Relaxed structures: Fd-3m La2Hf2O7(110) on R3c LiTaO3(11-20)

1 cell of La2Hf2O7(110) on 2 of LiTaO3(11-20), with [1-10] along [2-201]; the film is strained by +4.6% and −4.8% in the plane and +0.3% along its normal. The learned potential PET-MAD placed the film on the substrate, for up to three pairs of terminations. DFT then relaxed up to 6 Å on each side of the interface, with the rest of the substrate held and the rest of the film rigid, and the same atoms of each slab alone.

The strained slab of Fd-3m La2Hf2O7(110) alone (20 Hf, 20 La and 70 O atoms), relaxed in r2SCAN+rVV10:
110
Lattice="0.6605 7.4462 0 -10.9072 0 0 0 0 33.6" pbc="T T F"
O -9.369 1.914 7.118
O -8.963 5.987 7.071
La 0.27 4.051 7.313
Hf -10.598 0.274 7.461
O -1.15 1.736 7.606
O -0.611 6.309 7.806
O -1.849 4.064 8.764
La -7.924 2.104 9.015
O -3.42 0.379 9.122
La -7.577 5.784 9.141
O -6.838 0.159 9.182
Hf -2.305 2.126 9.213
O -6.16 3.875 9.189
O -9.363 4.013 9.166
O -9.889 0.283 9.26
Hf -1.935 6.022 9.316
O -1.016 1.933 10.675
O -3.719 2.464 10.697
O -3.507 5.532 10.66
O -0.676 6.211 10.823
La -5.319 0.305 10.878
Hf -5.077 3.969 10.933
Hf -10.685 0.34 11.187
La -10.259 4.05 11.263
O -6.225 5.556 11.425
O -8.858 6.162 11.437
O -9.246 1.777 11.489
O -6.421 2.491 11.53
O -4.004 0.324 12.943
O -7.155 0.232 13.034
O -0.678 0.36 12.991
Hf -7.815 2.128 13.021
La -2.475 2.115 13.006
O -0.912 3.92 13.003
O -8.589 4.04 13.012
O -4.151 4.024 12.969
La -2.301 5.742 12.973
Hf -7.492 5.878 13.005
O -9.264 1.78 14.555
O -6.478 2.507 14.557
O -6.229 5.567 14.576
O -8.852 6.164 14.577
Hf -10.762 0.281 14.905
La -5.31 0.28 14.904
La -10.432 4.003 14.903
Hf -4.979 4.005 14.906
O -1.106 1.845 15.232
O -3.73 2.439 15.232
O -3.481 5.501 15.258
O -0.695 6.23 15.255
O -6.661 0.219 16.808
O -9.908 0.301 16.81
O -3.485 0.318 16.808
La -7.87 2.143 16.808
Hf -2.418 2.141 16.807
O -5.833 3.991 16.809
O -1.357 3.966 16.812
O -9.081 4.066 16.809
La -7.541 5.867 16.808
Hf -2.087 5.865 16.809
O -1.106 1.844 18.384
O -3.729 2.441 18.385
O -3.48 5.503 18.363
O -0.694 6.231 18.364
Hf -10.763 0.281 18.713
La -5.309 0.28 18.711
La -10.433 4.003 18.712
Hf -4.978 4.004 18.712
O -6.229 5.568 19.04
O -8.854 6.162 19.04
O -9.265 1.778 19.066
O -6.479 2.507 19.063
O -7.141 0.242 20.62
O -3.958 0.343 20.616
O -0.709 0.268 20.617
Hf -7.87 2.142 20.616
La -2.418 2.143 20.616
O -0.878 3.942 20.616
O -8.608 4.041 20.616
O -4.125 4.024 20.617
Hf -7.542 5.864 20.615
La -2.086 5.867 20.616
O -9.306 1.768 22.077
O -6.452 2.512 22.091
O -6.249 5.545 22.177
O -8.886 6.136 22.184
La -10.255 4.028 22.396
Hf -10.697 0.321 22.451
Hf -5.04 3.978 22.62
La -5.343 0.296 22.654
O -0.687 6.211 22.801
O -1.035 1.911 22.919
O -3.716 2.453 22.895
O -3.507 5.547 22.939
O -9.852 0.3 24.337
Hf -1.961 6.018 24.307
O -6.813 0.168 24.393
Hf -2.315 2.11 24.401
O -6.112 3.895 24.418
La -7.526 5.784 24.447
O -3.439 0.383 24.511
O -9.334 3.984 24.458
La -7.813 2.128 24.684
O -1.853 4.055 24.838
O -0.593 6.296 25.791
O -1.127 1.716 25.983
Hf -10.566 0.28 26.139
La 0.308 4.084 26.295
O -9.322 1.889 26.521
O -8.949 5.967 26.523

The interface (20 Hf, 20 La, 32 Li, 166 O and 32 Ta atoms), relaxed in r2SCAN+rVV10:
270
Lattice="0.6605 7.4462 0 -10.9072 0 0 0 0 53.76" pbc="T T F"
O -9.448 1.001 6.626
O -3.995 1.001 6.626
O -7.224 5.318 6.733
O -1.77 5.318 6.733
O -5.331 3.393 6.86
O 0.123 3.393 6.86
Li -8.279 3.689 7.332
Li -2.825 3.689 7.332
Li -7.617 7.171 7.316
Li -2.164 7.171 7.316
Ta -5.411 1.573 7.54
Ta 0.043 1.573 7.54
Ta -5.66 5.171 7.644
Ta -0.206 5.171 7.644
O -5.466 7.133 7.687
O -0.012 7.133 7.687
O -7.405 2.045 8.395
O -1.951 2.045 8.395
O -9.248 4.832 8.569
O -3.794 4.832 8.569
O -10.156 1.888 9.227
O -4.702 1.888 9.227
O -6.435 4.71 9.275
O -0.982 4.71 9.275
O -8.004 7.151 9.437
O -2.55 7.151 9.437
Ta -8.25 1.63 10.018
Ta -2.797 1.63 10.018
Ta -8.141 5.359 10.099
Ta -2.687 5.359 10.099
Li -10.474 3.647 10.183
Li -5.02 3.647 10.183
Li -10.732 0.107 10.252
Li -5.278 0.107 10.252
O -8.405 3.407 10.734
O -2.951 3.407 10.734
O -9.84 5.752 11.04
O -4.386 5.752 11.04
O -6.809 1.019 11.077
O -1.355 1.019 11.077
O -9.584 1.058 11.658
O -4.13 1.058 11.658
O -7.127 5.685 11.755
O -1.674 5.685 11.755
O -5.669 3.431 12.018
O -0.215 3.431 12.018
Li -8.147 0.021 12.671
Li -2.694 0.021 12.671
Ta -5.65 1.629 12.671
Ta -0.197 1.629 12.671
Li -7.817 3.744 12.671
Li -2.363 3.744 12.671
Ta -5.32 5.352 12.671
Ta 0.133 5.352 12.671
O -5.338 7.154 13.325
O 0.115 7.154 13.325
O -7.463 1.983 13.58
O -2.01 1.983 13.58
O -9.247 4.754 13.666
O -3.794 4.754 13.666
O -6.521 4.754 14.233
O -1.067 4.754 14.233
O -10.19 1.983 14.319
O -4.737 1.983 14.319
O -8.065 7.154 14.574
O -2.612 7.154 14.574
Li -10.874 0.021 15.228
Li -5.42 0.021 15.228
Ta -8.377 1.629 15.228
Ta -2.924 1.629 15.228
Li -10.544 3.744 15.228
Li -5.09 3.744 15.228
Ta -8.047 5.352 15.228
Ta -2.593 5.352 15.228
O -8.396 3.431 15.881
O -2.942 3.431 15.881
O -9.86 5.706 16.136
O -4.406 5.706 16.136
O -6.851 1.031 16.222
O -1.397 1.031 16.222
O -9.578 1.031 16.79
O -4.124 1.031 16.79
O -7.133 5.706 16.875
O -1.679 5.706 16.875
O -5.669 3.431 17.131
O -0.215 3.431 17.131
Li -8.147 0.021 17.784
Li -2.694 0.021 17.784
Ta -5.65 1.629 17.784
Ta -0.197 1.629 17.784
Li -7.817 3.744 17.784
Li -2.363 3.744 17.784
Ta -5.32 5.352 17.784
Ta 0.133 5.352 17.784
O -5.338 7.154 18.438
O 0.115 7.154 18.438
O -7.463 1.983 18.693
O -2.01 1.983 18.693
O -9.247 4.754 18.778
O -3.794 4.754 18.778
O -6.521 4.754 19.346
O -1.067 4.754 19.346
O -10.19 1.983 19.432
O -4.737 1.983 19.432
O -8.065 7.154 19.687
O -2.612 7.154 19.687
Li -10.874 0.021 20.34
Li -5.42 0.021 20.34
Ta -8.377 1.629 20.34
Ta -2.924 1.629 20.34
Li -10.544 3.744 20.34
Li -5.09 3.744 20.34
Ta -8.047 5.352 20.34
Ta -2.593 5.352 20.34
O -8.396 3.431 20.994
O -2.942 3.431 20.994
O -1.373 1.034 21.288
O -9.841 5.708 21.253
O -4.424 5.682 21.288
O -6.845 1.062 21.357
O -9.531 0.979 21.873
O -4.107 1.033 21.921
O -7.149 5.738 22.017
O -1.678 5.685 21.981
O -0.147 3.445 22.227
O -5.663 3.432 22.302
Ta -0.117 1.637 22.818
Li -2.287 3.838 22.801
Li -1.988 7.445 22.844
Ta -5.44 5.369 22.906
Ta 0.141 5.38 22.942
Li -8.129 0.094 22.995
Ta -5.633 1.627 22.957
Li -7.862 3.653 22.959
O 0.065 7.2 23.476
O -1.987 2.103 23.639
O -5.293 7.143 23.58
O -3.746 4.816 23.811
O -7.401 1.954 23.883
O -9.202 4.766 23.86
O -10.129 1.826 24.464
O -1.015 4.773 24.477
O -4.695 1.931 24.612
O -6.494 4.737 24.59
O -7.754 7.12 24.939
Li -10.371 3.672 24.973
O -2.35 7.246 25.029
Li -0.134 0.18 25.308
Ta -2.718 1.729 25.275
Ta -2.838 5.313 25.358
Li -5.557 0.065 25.606
Ta -8.237 1.528 25.626
Li -5.206 3.575 25.608
Ta -8.125 5.321 25.602
O -8.777 3.368 26.108
O -3.058 3.487 26.093
O -9.883 5.998 26.09
O -1.195 1.541 26.263
O -4.195 5.915 26.384
O -6.648 1.42 26.585
O -9.224 0.861 27.233
O -7.718 5.504 27.443
La -10.645 2.704 27.907
Hf -9.689 6.518 28.061
O -0.121 5.04 28.511
O -0.618 0.541 28.615
La -7.182 1.16 28.998
O -1.669 2.913 29.41
O -8.819 2.827 29.597
O -2.352 6.697 29.748
O -5.619 2.817 29.808
O -8.779 6.546 29.841
La -7.051 4.79 29.861
O -5.765 6.695 29.872
Hf -1.99 0.997 30.011
Hf -1.593 4.88 30.003
O -0.635 0.84 31.415
O -3.084 4.454 31.362
O -0.263 5.054 31.433
O -3.356 1.297 31.467
Hf -4.634 2.894 31.643
La -4.309 6.709 31.628
La -9.722 2.869 31.791
Hf -9.588 6.665 31.781
O -5.805 4.496 32.036
O -8.42 5.038 32.063
O -8.89 0.626 32.254
O -5.977 1.472 32.253
O -0.389 2.83 33.599
O -8.141 2.945 33.643
O -3.691 2.953 33.626
La -1.759 4.681 33.631
O 0.408 6.632 33.626
O -2.875 6.676 33.617
Hf -7.394 1.028 33.673
La -1.994 1.028 33.692
Hf -7.071 4.777 33.66
O -6.029 6.577 33.655
O -8.82 0.679 35.199
O -6.034 1.406 35.201
O -5.785 4.465 35.22
O -8.408 5.063 35.221
La -9.988 2.902 35.547
Hf -4.535 2.903 35.55
Hf -9.657 6.626 35.549
La -4.205 6.625 35.548
O -0.661 0.744 35.876
O -3.286 1.337 35.877
O -3.037 4.399 35.903
O -0.251 5.129 35.899
La -7.426 1.042 37.452
Hf -1.974 1.039 37.451
O -5.388 2.889 37.453
O -0.913 2.864 37.456
O -8.637 2.964 37.453
La -7.097 4.765 37.452
Hf -1.642 4.764 37.453
O -8.804 6.645 37.454
O -5.557 6.564 37.452
O -2.38 6.663 37.452
O -0.662 0.742 39.028
O -3.284 1.34 39.029
O -3.036 4.402 39.007
O -0.25 5.129 39.008
La -9.989 2.902 39.356
Hf -4.534 2.903 39.357
Hf -9.659 6.626 39.357
La -4.204 6.625 39.355
O -8.821 0.676 39.71
O -6.035 1.406 39.707
O -5.785 4.467 39.684
O -8.409 5.06 39.684
Hf -7.426 1.041 41.261
La -1.973 1.042 41.26
O -0.433 2.841 41.26
O -8.164 2.94 41.26
O -3.68 2.922 41.261
Hf -7.097 4.763 41.259
La -1.642 4.765 41.26
O -6.036 6.587 41.264
O 0.395 6.612 41.261
O -2.853 6.687 41.261
O -8.862 0.667 42.721
O -6.008 1.411 42.735
O -5.805 4.444 42.821
O -8.441 5.035 42.828
La -9.81 2.926 43.04
Hf -9.592 6.666 43.094
Hf -4.596 2.877 43.264
La -4.239 6.641 43.298
O -0.243 5.11 43.445
O -3.272 1.352 43.539
O -0.591 0.81 43.563
O -3.063 4.445 43.583
Hf -1.87 1.009 45.045
Hf -1.516 4.917 44.951
O -5.708 6.513 45.037
O -8.747 6.645 44.981
O -5.668 2.793 45.062
O -8.89 2.883 45.102
La -7.082 4.682 45.091
O -2.334 6.728 45.155
La -7.369 1.027 45.328
O -1.409 2.954 45.483
O -0.148 5.195 46.435
O -0.682 0.614 46.627
Hf -9.462 6.624 46.783
La -10.155 2.983 46.939
O -8.877 0.787 47.165
O -8.505 4.865 47.167
